Relaxed structures: amorphous SiO2/HfO2 with an oxide layer of 75% Te and 25% B

Each slab has the added oxide between SiO2 below and HfO2 above. Learned potentials melted, quenched and relaxed it. DFT then relaxed only its middle, for up to 12 steps.

A slab (B2Hf24O111Si24Te6), relaxed in r2SCAN:
167
Lattice="10.5 0 0 0 10.5 0 0 0 30" pbc="T T F"
O 0.666 5.363 5.3
O 9.705 2.914 5.381
O 4.953 0.424 5.74
O 2.442 7.147 5.669
O 10.183 0.298 5.809
O 7.594 1.298 5.819
O 0.193 8.203 5.906
O 2.316 9.972 5.906
Si 10.303 4.247 6.115
O 4.221 5.457 6.148
Si 0.956 6.766 6.123
Si 9.18 1.547 6.158
O 5.508 2.968 6.275
Si 6.073 1.426 6.422
O 6.653 5.391 6.413
O 4.506 8.368 6.368
Si 0.749 9.684 6.372
Si 3.874 9.891 6.443
O 9.153 5.271 6.574
Si 3.725 6.947 6.605
Si 5.353 4.503 6.792
O 0.578 3.699 7.436
Si 7.882 5.614 7.418
O 0.909 6.389 7.722
O 9.308 1.839 7.757
O 6.154 0.969 7.988
O 0.769 9.697 8.005
O 3.804 10.355 8.007
O 7.91 7.113 8.069
O 3.369 6.848 8.201
O 5.13 4.514 8.413
Si 10.492 2.656 8.532
O 7.689 4.542 8.64
O 1.204 1.643 8.91
Si 2.011 6.292 8.908
Si 4.909 0.551 8.957
Si 0.987 0.086 9.339
Si 6.316 4.747 9.498
O 4.381 1.922 9.644
O 2.259 4.832 9.632
Si 7.74 7.176 9.681
O 9.885 3.362 9.847
O 6.413 6.274 10.057
O 1.515 7.238 10.131
O 5.303 10.089 10.196
O 10.189 0.075 10.313
O 9.062 6.473 10.315
O 2.232 10.078 10.261
O 7.637 8.629 10.364
O 6.143 3.696 10.689
Si 4.937 2.658 10.977
Si 2.413 4.398 11.214
Si 10.011 3.403 11.469
O 3.681 3.473 11.566
Si 1.608 7.036 11.739
O 1.089 3.655 11.753
Si 5.278 10.44 11.788
Si 10.043 0.425 11.919
Si 9.202 6.254 11.915
Si 2.309 9.907 11.876
O 5.588 1.536 11.96
O 2.585 5.786 12.048
Si 7.772 8.813 11.986
O 9.565 1.97 12.069
O 9.136 4.633 12.124
O 0.16 6.753 12.399
O 2.178 8.378 12.385
O 8.95 9.828 12.384
O 3.781 10.31 12.397
O 1.061 0.224 12.512
O 6.356 9.456 12.502
O 8.104 7.3 12.576
O 9.759 0.538 14.656
O 6.444 5.34 14.656
O 8.147 3.111 15.011
O 0.375 3.009 15.232
Te 6.257 3.575 15.168
Te 1.146 8.968 15.533
Te 5.973 7.393 15.621
O 2.353 7.515 15.69
Te 9.253 1.727 15.916
Te 0.258 4.736 15.874
O 10.175 7.857 15.95
O 7.378 0.911 16.329
O 7.72 6.885 16.319
O 4.751 6.313 16.495
O 5.775 8.777 16.927
O 5.859 3.71 16.974
O 1.871 4.723 16.959
O 8.574 9.559 17.061
O 9.446 4.459 17.164
O 1.613 9.71 17.168
Hf 2.941 6.483 17.342
B 7.546 10.496 17.298
Te 8.864 7.757 17.54
O 7.021 0.069 18.562
O 1.377 7.261 18.563
O 0.56 2.407 18.833
O 3.756 5.155 18.75
O 3.876 7.77 18.775
O 7.468 2.653 18.942
O 7.372 5.138 18.882
O 7.352 7.87 18.927
O 3.915 10.292 18.856
O 3.909 2.626 18.957
Hf 5.695 3.843 19.007
Hf 5.581 9.123 19.03
Hf 2.193 9.195 19.111
Hf 2.141 3.804 19.24
Hf 9.092 4.038 19.201
O 0.44 4.904 19.204
O 0.161 9.776 19.433
B 9.661 9.452 20.3
Hf 3.951 1.221 20.391
Hf 0.414 1.294 20.43
Hf 7.319 1.291 20.393
Hf 0.575 6.496 20.393
Hf 7.261 6.471 20.407
Hf 3.898 6.492 20.455
O 5.689 0.083 20.624
O 2.159 0.195 20.552
O 5.565 5.322 20.564
O 9.115 5.633 20.599
O 9.014 0.088 20.732
O 5.703 2.644 20.818
O 9.227 2.697 20.847
O 2.248 5.338 20.771
O 5.593 7.901 20.797
O 9.448 8.189 20.77
O 2.125 2.655 20.905
O 2.197 7.963 20.87
O 0.423 1.556 22.538
O 3.926 1.553 22.533
O 7.424 1.557 22.532
O 0.431 6.806 22.519
O 3.926 6.804 22.53
O 7.425 6.807 22.523
O 0.431 4.081 22.722
O 3.928 4.081 22.723
O 7.429 4.084 22.721
O 0.429 9.336 22.716
O 3.93 9.332 22.729
O 7.427 9.334 22.723
Hf 2.179 2.965 23.016
Hf 5.679 2.967 23.012
Hf 9.177 2.969 23.017
Hf 2.178 8.218 23.008
Hf 5.679 8.219 23.014
Hf 9.178 8.222 23.002
Hf 0.427 0.301 24.117
Hf 3.929 0.304 24.118
Hf 7.428 0.305 24.116
Hf 0.431 5.558 24.106
Hf 3.93 5.552 24.113
Hf 7.43 5.557 24.108
O 2.178 1.597 24.492
O 5.676 1.598 24.487
O 9.172 1.601 24.494
O 2.181 4.407 24.538
O 5.679 4.405 24.536
O 9.18 4.412 24.536
O 2.173 6.85 24.483
O 5.682 6.847 24.485
O 9.18 6.852 24.473
O 2.175 9.655 24.537
O 5.681 9.655 24.544
O 9.181 9.657 24.534

A slab (B2Hf24O111Si24Te6), relaxed in r2SCAN:
167
Lattice="10.5 0 0 0 10.5 0 0 0 30" pbc="T T F"
O 6.724 8.22 5.243
O 9.567 7.525 5.264
O 1.742 6.793 5.72
O 4.538 7.1 5.764
Si 8.147 7.855 6.032
Si 0.199 6.823 6.242
Si 5.357 8.448 6.181
O 7.968 3.675 6.413
O 10.166 5.298 6.492
Si 3.17 6.574 6.492
O 4.016 9.436 6.523
O 6.979 1.038 6.705
O 5.403 3.307 6.693
O 3.407 5.007 6.744
O 8.493 9.266 6.814
O 7.877 6.436 6.877
Si 6.842 2.643 7.041
Si 8.683 5.002 7.098
O 6.141 8.973 7.538
Si 7.304 10.127 7.526
O 0.11 7.643 7.644
Si 4.506 4.257 7.659
O 3.148 7.397 7.897
Si 3.329 9.028 7.972
O 1.824 9.548 8.221
O 5.345 5.358 8.573
O 6.963 2.756 8.651
O 3.683 3.305 8.671
O 8.854 4.557 8.672
Si 0.592 8.653 8.808
O 7.638 0.006 9.052
O 9.391 1.949 9.298
O 4.172 9.455 9.287
O 10.077 9.801 9.292
Si 8.349 3.195 9.424
Si 9.03 0.435 9.772
O 5.589 7.449 9.924
Si 5.543 5.852 10.067
O 0.609 7.715 10.172
Si 3.458 3.726 10.258
O 1.859 3.918 10.356
Si 4.911 8.765 10.521
O 4.272 5.08 10.748
O 6.979 5.518 10.741
O 8.164 3.271 11.015
O 10.464 5.321 11.335
O 5.924 9.757 11.306
O 8.793 0.562 11.386
O 3.793 2.639 11.402
Si 10.477 6.941 11.463
Si 1.108 4.256 11.734
O 3.933 8.226 11.708
O 8.857 7.193 11.777
Si 7.501 6.263 12.089
O 6.169 2.709 12.4
Te 7.975 2.03 12.523
O 0.509 2.956 12.494
O 6.113 6.95 12.604
O 1.078 7.256 12.663
Si 4.632 2.329 12.754
O 2.139 4.923 12.793
O 4.472 0.733 12.933
Si 5.733 10.23 12.87
Si 4.744 7.695 13.039
O 7.859 5.207 13.283
O 7.097 0.426 13.357
Te 0.734 10.198 13.45
Si 2.094 6.324 13.607
O 3.629 6.844 13.805
O 5.301 8.994 13.835
Si 0.323 2.763 14.129
O 4.157 2.993 14.15
O 10.086 8.988 14.122
O 10.295 1.197 14.239
Te 9.153 5.739 14.621
O 9.72 3.77 14.68
O 2.124 9.931 14.708
O 1.701 2.8 14.905
O 8.013 7.48 14.916
O 1.531 6.122 15.091
Si 3.212 2.607 15.445
Te 8.15 9.165 15.763
O 3.396 1.066 15.926
B 2.851 10.312 15.883
O 8.149 5.201 16.172
Te 0.949 7.675 16.45
O 3.436 3.61 16.68
O 10.107 6.233 16.743
O 2.943 9.373 16.828
O 6.119 3.583 16.948
Te 5.065 5.13 16.897
O 6.774 8.873 16.935
O 9.798 8.872 16.886
B 8.969 5.576 17.221
O 3.803 5.377 18.346
O 1.337 7.557 18.292
O 6.176 5.604 18.443
O 8.804 5.111 18.478
O 1.233 2.33 18.657
O 4.83 7.843 18.692
O 8.433 2.535 18.753
O 1.209 4.851 18.847
O 8.289 7.716 18.846
O 8.361 10.234 18.794
O 4.836 10.363 18.82
Hf 3.203 9.069 18.946
O 1.257 10.021 18.876
O 4.807 2.837 19.049
Hf 2.892 3.572 18.982
Hf 6.69 3.558 18.983
Hf 6.565 8.905 19.058
Hf 9.956 8.95 19.114
Hf 10.162 3.518 19.239
Hf 4.808 6.308 20.094
Hf 1.32 0.952 20.3
Hf 8.321 1.034 20.32
Hf 4.81 1.164 20.337
Hf 1.376 6.238 20.286
Hf 8.278 6.312 20.298
O 2.997 7.441 20.299
O 10.188 7.379 20.412
O 2.964 2.147 20.498
O 6.632 2.131 20.507
O 6.51 7.401 20.549
O 10.114 2.118 20.657
O 6.736 4.817 20.659
O 3.109 4.862 20.691
O 3.093 10.143 20.72
O 6.618 10.126 20.742
O 9.984 4.846 20.771
O 10.025 10.109 20.776
O 1.33 0.759 22.404
O 4.841 0.76 22.402
O 8.335 0.766 22.402
O 1.338 6.008 22.397
O 4.833 6.011 22.399
O 8.334 6.013 22.396
O 1.336 3.479 22.593
O 4.835 3.481 22.589
O 8.335 3.486 22.597
O 1.333 8.731 22.594
O 4.834 8.733 22.598
O 8.334 8.736 22.593
Hf 3.085 4.597 22.88
Hf 6.584 4.6 22.879
Hf 10.086 4.598 22.88
Hf 3.084 9.845 22.885
Hf 6.584 9.851 22.887
Hf 10.084 9.851 22.886
Hf 1.334 2.012 23.987
Hf 4.835 2.014 23.984
Hf 8.334 2.013 23.988
Hf 1.333 7.259 23.983
Hf 4.833 7.26 23.985
Hf 8.333 7.263 23.981
O 3.086 0.717 24.354
O 6.588 0.719 24.362
O 10.082 0.718 24.363
O 3.085 3.159 24.41
O 6.582 3.162 24.408
O 10.085 3.161 24.411
O 3.084 5.965 24.355
O 6.583 5.968 24.354
O 10.086 5.967 24.351
O 3.081 8.407 24.413
O 6.584 8.409 24.411
O 10.082 8.408 24.41

A slab (B2Hf24O111Si24Te6), relaxed in r2SCAN:
167
Lattice="10.5 0 0 0 10.5 0 0 0 30" pbc="T T F"
O 8.241 4.316 5.359
O 5.349 4.508 5.491
O 0.232 5.026 5.478
O 10.277 2.437 5.88
O 2.716 5.594 5.892
O 0.695 7.567 5.948
Si 9.689 3.949 6.064
O 0.072 10.287 6.127
Si 6.854 4.629 6.173
O 8.18 1.117 6.32
Si 1.188 6.043 6.295
O 2.595 9.152 6.307
Si 3.985 4.705 6.417
O 5.634 1.477 6.54
Si 0.996 9.025 6.615
Si 9.772 1.103 6.678
O 3.477 3.138 6.655
O 6.851 6.189 6.683
O 5.046 8.304 7.12
Si 7.044 1.832 7.235
O 6.988 3.467 7.325
Si 4.295 1.884 7.352
Si 3.743 9.258 7.456
Si 5.669 6.847 7.622
O 3.729 0.395 7.67
O 9.613 4.097 7.691
O 4.532 5.652 7.667
O 0.929 5.877 7.906
O 0.747 9.041 8.226
O 9.845 1.242 8.33
O 7.288 1.22 8.731
O 4.702 2.615 8.737
Si 10.188 5.199 8.73
O 3.22 8.6 8.849
O 8.946 6.193 9.014
O 6.398 7.083 9.047
Si 8.73 1.214 9.494
Si 1.744 8.754 9.527
Si 7.642 6.551 9.934
O 0.316 4.491 9.981
Si 4.129 2.713 10.246
O 2.845 3.703 10.234
O 8.929 10.266 10.184
O 1.3 7.423 10.356
O 8.894 2.455 10.525
O 1.929 9.892 10.675
O 3.551 1.375 10.907
O 7.029 5.359 10.865
O 8.178 7.748 10.876
Si 1.472 4.038 10.993
O 5.393 3.245 11.099
Si 8.132 9.332 11.201
O 6.578 9.825 11.259
Si 2.868 0.18 11.755
O 0.726 2.816 11.778
Si 5.989 4.552 11.82
Si 9.575 3.011 11.918
Si 1.54 6.882 11.883
O 1.753 5.274 11.969
O 9.363 4.561 12.338
O 4.696 5.393 12.299
O 2.946 7.449 12.431
O 4.173 9.959 12.404
O 5.535 7.75 12.453
Si 5.638 9.356 12.497
O 8.795 9.492 12.655
O 0.289 7.212 12.824
O 1.912 0.484 13.022
Si 4.335 6.814 12.963
O 8.933 2.099 13.088
O 6.798 4.096 13.167
Hf 9.423 6.085 13.642
O 6.473 9.657 13.868
Te 7.258 2.474 14.118
Si 8.054 9.226 14.065
O 8.267 7.633 14.422
Te 1.515 1.724 14.468
O 3.331 2.221 14.6
O 4.293 6.789 14.57
O 8.692 10.224 15.151
O 8.29 3.405 15.344
O 10.095 5.694 15.346
B 3.79 6.092 15.648
O 5.862 2.907 15.691
O 1.297 0.515 15.897
O 4.372 5.003 16.139
O 1.748 3.466 16.162
O 2.618 6.538 16.257
Hf 3.956 3.031 16.395
O 7.62 5.747 16.659
Te 8.94 7.066 16.756
Hf 8.261 0.018 17.039
Hf 7.122 3.769 17.072
Te 2.475 8.295 17.154
O 7.638 8.454 17.224
O 3.434 1.311 17.276
O 6.306 10.448 17.409
O 7.804 1.983 17.59
Te 1.26 4.591 17.613
Te 1.727 1.186 18.017
O 0.995 7.575 18.041
O 4.008 7.775 18.249
O 5.384 3.076 18.3
O 2.876 3.766 18.314
O 9.758 10.468 18.299
O 10.48 3.474 18.458
O 2.061 9.89 18.564
Hf 6.058 8.75 18.723
O 9.095 6.599 18.752
Hf 6.272 1.314 19.058
O 7.801 4.603 19.111
B 7.792 6.004 19.093
O 6.732 6.816 19.232
O 4.768 10.363 19.158
O 7.366 9.895 19.685
O 2.141 5.788 19.776
O 2.621 1.532 19.9
Hf 0.512 7.022 20.012
Hf 3.918 3.305 20.086
Hf 9.193 0.033 20.233
O 7.911 1.854 20.151
Hf 9.291 3.399 20.172
Hf 3.784 6.821 20.238
Hf 3.266 10.051 20.341
O 2.298 8.252 20.511
O 4.743 5.064 20.637
O 10.35 1.688 20.694
O 5.145 1.886 20.698
O 10.231 5.177 20.712
O 4.947 8.511 20.673
O 10.191 8.764 20.679
O 3.774 3.41 22.338
O 9.024 3.403 22.338
O 3.773 6.905 22.337
O 9.023 6.907 22.337
O 3.772 10.404 22.336
O 9.022 10.406 22.339
O 1.054 3.405 22.534
O 6.302 3.405 22.536
O 1.051 6.901 22.535
O 6.302 6.907 22.533
O 1.049 10.403 22.534
O 6.303 10.406 22.535
Hf 5.19 1.654 22.819
Hf 10.438 1.655 22.82
Hf 5.188 5.156 22.821
Hf 10.438 5.152 22.821
Hf 5.188 8.656 22.82
Hf 10.437 8.652 22.82
Hf 2.526 3.404 23.924
Hf 7.776 3.404 23.925
Hf 2.525 6.902 23.924
Hf 7.774 6.905 23.923
Hf 2.524 10.403 23.921
Hf 7.776 10.405 23.925
O 1.381 1.655 24.347
O 3.822 1.656 24.289
O 6.63 1.654 24.349
O 9.073 1.658 24.296
O 3.822 5.158 24.296
O 6.629 5.156 24.348
O 9.07 5.156 24.293
O 1.381 8.653 24.344
O 3.823 8.655 24.295
O 6.631 8.657 24.347
O 9.073 8.655 24.296
O 1.379 5.153 24.351

A slab (B2Hf24O111Si24Te6), relaxed in r2SCAN:
167
Lattice="10.5 0 0 0 10.5 0 0 0 30" pbc="T T F"
O 6.974 1.133 5.371
O 1.548 0.157 5.595
O 4.211 0.313 5.551
O 9.504 0.503 5.561
O 8.792 3.213 5.561
Si 8.408 1.641 5.96
O 10.424 8.464 6.089
Si 5.689 0.572 6.221
O 9.564 5.928 6.209
Si 2.854 0.858 6.267
O 3.076 2.492 6.342
Si 0.152 10.073 6.254
Si 8.686 4.574 6.506
O 7.142 5.053 6.487
O 6.045 9.573 6.716
Si 9.586 7.378 6.986
O 4.683 4.481 7.104
O 8.088 7.968 7.085
O 5.433 1.809 7.258
Si 4.251 2.934 7.404
O 8.391 1.663 7.594
Si 5.97 5.375 7.551
O 5.741 6.997 7.63
Si 6.633 8.383 7.628
O 2.651 0.529 7.877
O 0.504 2.255 7.932
O 0.215 10.229 7.89
O 9.149 4.119 8
Si 9.465 2.589 8.396
Si 1.196 0.878 8.511
O 10.138 7.206 8.519
O 1.515 4.875 8.844
O 3.826 2.789 8.943
O 6.43 4.784 8.987
O 6.766 9.087 9.071
Si 0.44 6.072 9.444
Si 2.837 4.171 9.597
O 4.03 5.28 9.755
O 9.212 2.264 9.939
O 1.465 1.132 10.07
Si 5.491 4.759 10.276
O 9.772 5.434 10.391
O 1.445 6.882 10.435
Si 7.241 9.309 10.633
O 8.87 9.504 10.787
O 5.386 3.309 10.968
O 6.25 0.032 11.061
O 2.305 4.165 11.195
O 6.109 5.758 11.327
O 3.582 10.456 11.293
Si 2.054 0.483 11.451
Si 9.055 2.245 11.533
O 1.043 9.708 11.61
O 7.005 8.251 11.855
O 7.527 2.272 12.004
Si 9.633 5.115 11.986
Te 2.201 5.969 12.018
Si 9.962 9.851 11.967
Si 4.986 0.102 12.082
O 9.717 0.939 12.191
O 9.78 3.522 12.162
Si 6.049 2.779 12.351
O 2.02 1.61 12.599
O 8.268 5.649 12.661
O 0.456 5.753 12.704
O 5.092 1.556 12.828
Si 6.647 5.548 12.855
O 5.095 9.39 13.164
O 6.141 4.068 13.348
Si 6.271 8.277 13.32
O 9.851 9.053 13.377
O 5.755 6.741 13.523
O 2.654 5.531 14.125
O 1.247 7.91 14.27
B 0.274 8.886 14.401
Te 2.434 1.901 14.521
O 2.531 0.025 14.634
O 7.131 8.526 14.655
O 0.679 2.49 14.774
O 7.014 1.467 14.857
O 8.876 3.696 14.938
Te 9.299 1.87 14.979
Te 2.789 7.066 15.181
O 7.435 5.95 15.328
O 0.188 9.734 15.493
B 6.228 1.495 15.837
Si 7.193 7.501 15.967
Te 7.873 4.524 16.543
Te 1.812 9.999 16.59
O 2.084 1.376 16.689
O 1.915 6.525 16.693
O 5.39 1.593 16.762
O 9.177 1.683 16.806
O 5.792 7.439 16.767
O 8.537 7.774 16.785
O 9.435 5.194 17.287
O 0.794 10.364 18.206
O 7.115 5.568 18.331
O 3.771 0.335 18.629
O 7.212 0.389 18.622
O 3.862 5.624 18.568
Hf 8.92 6.91 18.595
O 0.318 7.713 18.643
O 3.729 8.167 18.574
O 3.744 2.845 18.7
O 7.26 2.905 18.655
Hf 8.876 1.622 18.822
O 0.282 2.595 18.79
Hf 2.207 6.845 18.761
Hf 5.487 6.92 18.796
Hf 5.474 1.526 18.937
O 7.251 8.035 18.942
Hf 2.107 1.565 18.993
O 1.778 5.264 19.928
O 9.125 5.305 20.01
O 9.237 0.065 20.067
Hf 3.803 4.247 20.103
Hf 7.255 4.289 20.128
Hf 0.335 9.257 20.102
Hf 0.206 4.024 20.211
Hf 3.787 9.473 20.172
Hf 7.328 9.531 20.177
O 5.574 5.393 20.345
O 1.96 0.106 20.426
O 5.524 0.122 20.435
O 2.056 2.848 20.647
O 8.947 2.796 20.612
O 5.519 2.858 20.572
O 2.074 8.017 20.559
O 5.397 8.089 20.586
O 9.11 8.084 20.586
O 0.275 3.974 22.266
O 3.767 3.975 22.263
O 7.279 3.972 22.266
O 0.274 9.223 22.259
O 3.771 9.222 22.258
O 7.279 9.222 22.26
O 0.272 1.446 22.461
O 3.769 1.445 22.458
O 7.275 1.445 22.456
O 0.271 6.693 22.459
O 3.773 6.694 22.459
O 7.271 6.693 22.455
Hf 2.021 2.561 22.75
Hf 5.522 2.559 22.742
Hf 9.024 2.563 22.748
Hf 2.021 7.808 22.741
Hf 5.523 7.809 22.743
Hf 9.022 7.811 22.741
Hf 7.272 5.225 23.849
Hf 0.272 10.471 23.846
Hf 3.771 10.47 23.845
Hf 7.274 10.474 23.845
Hf 0.271 5.223 23.852
Hf 3.77 5.223 23.85
O 2.024 3.927 24.226
O 5.519 3.928 24.214
O 9.027 3.928 24.225
O 2.024 9.174 24.215
O 5.523 9.177 24.214
O 9.025 9.177 24.216
O 2.021 1.116 24.276
O 5.523 1.118 24.268
O 9.021 1.12 24.275
O 2.02 6.37 24.273
O 5.523 6.37 24.276
O 9.018 6.372 24.273

A slab (B2Hf24O111Si24Te6), relaxed in r2SCAN:
167
Lattice="10.5 0 0 0 10.5 0 0 0 30" pbc="T T F"
O 3.003 5.303 5.365
O 2.218 7.992 5.399
O 0.328 6.162 5.598
O 0.389 10.054 5.636
O 3.007 0.001 5.928
O 3.948 2.685 5.919
Si 1.937 6.441 5.904
O 8.006 0.011 6.057
O 5.602 4.932 6.146
O 9.13 8.247 6.125
Si 4.059 4.326 6.211
Si 1.809 9.397 6.161
O 8.254 5.712 6.363
Si 9.46 9.825 6.42
Si 9.542 6.713 6.476
Si 3.913 1.186 6.638
O 5.473 0.71 6.794
Si 6.841 5.403 7.143
Si 6.946 0.243 7.3
O 2.064 6.485 7.529
O 3.537 4.511 7.692
O 1.465 8.93 7.724
O 9.767 10.467 7.91
O 6.519 6.773 7.966
O 10.076 6.903 8.003
O 3.166 1.264 8.083
O 7.048 4.171 8.198
O 6.835 9.361 8.17
O 7.665 1.368 8.251
Si 1.074 7.456 8.364
Si 9.141 1.09 8.926
Si 6.793 7.977 9.025
O 10.055 2.446 9.161
Si 3.412 3.937 9.19
O 2.032 3.093 9.351
O 4.875 3.252 9.449
Si 3.023 0.497 9.526
Si 6.216 4.201 9.633
O 3.578 9.454 9.592
O 5.512 5.689 9.843
O 8.165 7.63 9.821
O 1.29 7.27 9.947
O 1.495 0.402 10.132
Si 0.606 3.233 10.102
O 5.836 8.383 10.245
O 8.815 0.397 10.351
O 0.265 4.788 10.396
O 3.127 5.034 10.36
O 3.874 1.253 10.724
Si 4.382 8.685 10.795
O 7.061 3.967 10.967
Si 4.415 5.755 11.047
Si 0.69 6.21 11.034
O 3.867 7.262 11.332
Si 8.382 7.435 11.418
O 0.633 2.437 11.53
Si 1.034 0.874 11.629
O 9.926 6.986 11.682
Si 8.78 10.435 11.892
O 7.457 6.311 12.045
O 8.244 8.923 12.11
O 4.378 9.628 12.122
Si 3.86 0.652 12.229
O 5.095 4.931 12.227
O 10.373 10.479 12.306
O 1.66 6.066 12.378
Si 6.814 4.831 12.499
O 2.283 0.687 12.659
O 7.935 0.968 12.801
O 7.968 3.672 13.165
O 4.704 1.451 13.352
Si 7.993 2.221 13.844
Te 1.366 7.334 13.787
O 6.473 5.308 14.094
O 0.206 6.181 14.717
O 6.613 2.319 14.818
O 9.167 1.944 14.918
O 2.839 7.119 14.88
O 6.118 10.048 14.868
Te 1.37 0.053 15.207
Te 5.044 1.108 15.207
O 3.254 10.487 15.201
Hf 6.644 4.45 15.772
O 0.214 4.146 15.859
B 0.577 5.429 15.852
Te 6.241 8.532 16.169
O 1.242 8.985 16.246
O 0.991 1.315 16.516
Hf 9.82 2.612 16.705
O 4.999 4.183 16.806
O 7.47 5.971 16.778
O 1.235 6.014 16.9
O 7.974 3.467 17.024
Hf 2.649 7.584 17.009
O 7.859 9.255 17.045
O 4.512 6.906 17.137
O 5.019 9.525 17.136
O 9.994 3.871 18.421
Hf 8.147 5.053 18.414
Hf 4.427 5.188 18.359
B 7.975 9.097 18.412
O 9.711 1.371 18.536
O 3.128 1.202 18.646
O 2.64 3.963 18.603
O 2.851 8.956 18.574
O 6.143 0.984 18.768
O 2.638 6.462 18.823
O 9.713 6.349 18.86
Hf 4.568 10.301 19.015
Te 0.516 10.427 19.025
Hf 0.972 5.097 19.128
O 6.252 5.747 19.101
O 6.925 8.654 19.129
O 9.21 9.219 19.093
O 4.831 3.495 19.747
O 7.844 3.603 19.931
Te 3.123 2.579 19.978
Hf 6.414 2.146 20.305
Hf 9.634 2.58 20.286
Hf 2.782 7.812 20.344
O 0.894 8.925 20.342
Hf 6.1 7.309 20.403
Hf 9.78 7.595 20.408
O 4.6 8.832 20.429
O 0.641 0.999 20.607
O 0.691 3.809 20.602
O 4.542 1.103 20.822
O 4.322 6.345 20.803
O 0.977 6.46 20.797
O 8.076 1.191 20.914
O 7.996 6.671 20.877
O 2.707 2.318 22.508
O 6.204 2.318 22.505
O 9.705 2.32 22.505
O 2.707 7.565 22.492
O 6.21 7.569 22.491
O 9.714 7.566 22.489
O 2.71 5.036 22.691
O 6.209 5.039 22.684
O 9.709 5.038 22.689
O 2.708 10.291 22.696
O 6.207 10.292 22.7
O 9.71 10.292 22.693
Hf 0.959 0.907 22.987
Hf 4.458 0.908 22.992
Hf 7.959 0.908 22.989
Hf 0.96 6.153 22.972
Hf 4.459 6.155 22.97
Hf 7.959 6.157 22.97
Hf 2.709 3.571 24.09
Hf 6.208 3.574 24.085
Hf 9.707 3.572 24.087
Hf 2.708 8.814 24.08
Hf 6.209 8.816 24.081
Hf 9.71 8.815 24.077
O 0.958 7.517 24.448
O 4.462 7.523 24.443
O 7.961 7.524 24.443
O 0.954 2.273 24.462
O 4.46 2.276 24.465
O 7.956 2.278 24.461
O 0.959 4.716 24.505
O 4.46 4.72 24.506
O 7.956 4.722 24.504
O 0.959 9.96 24.509
O 4.455 9.963 24.514
O 7.962 9.964 24.51
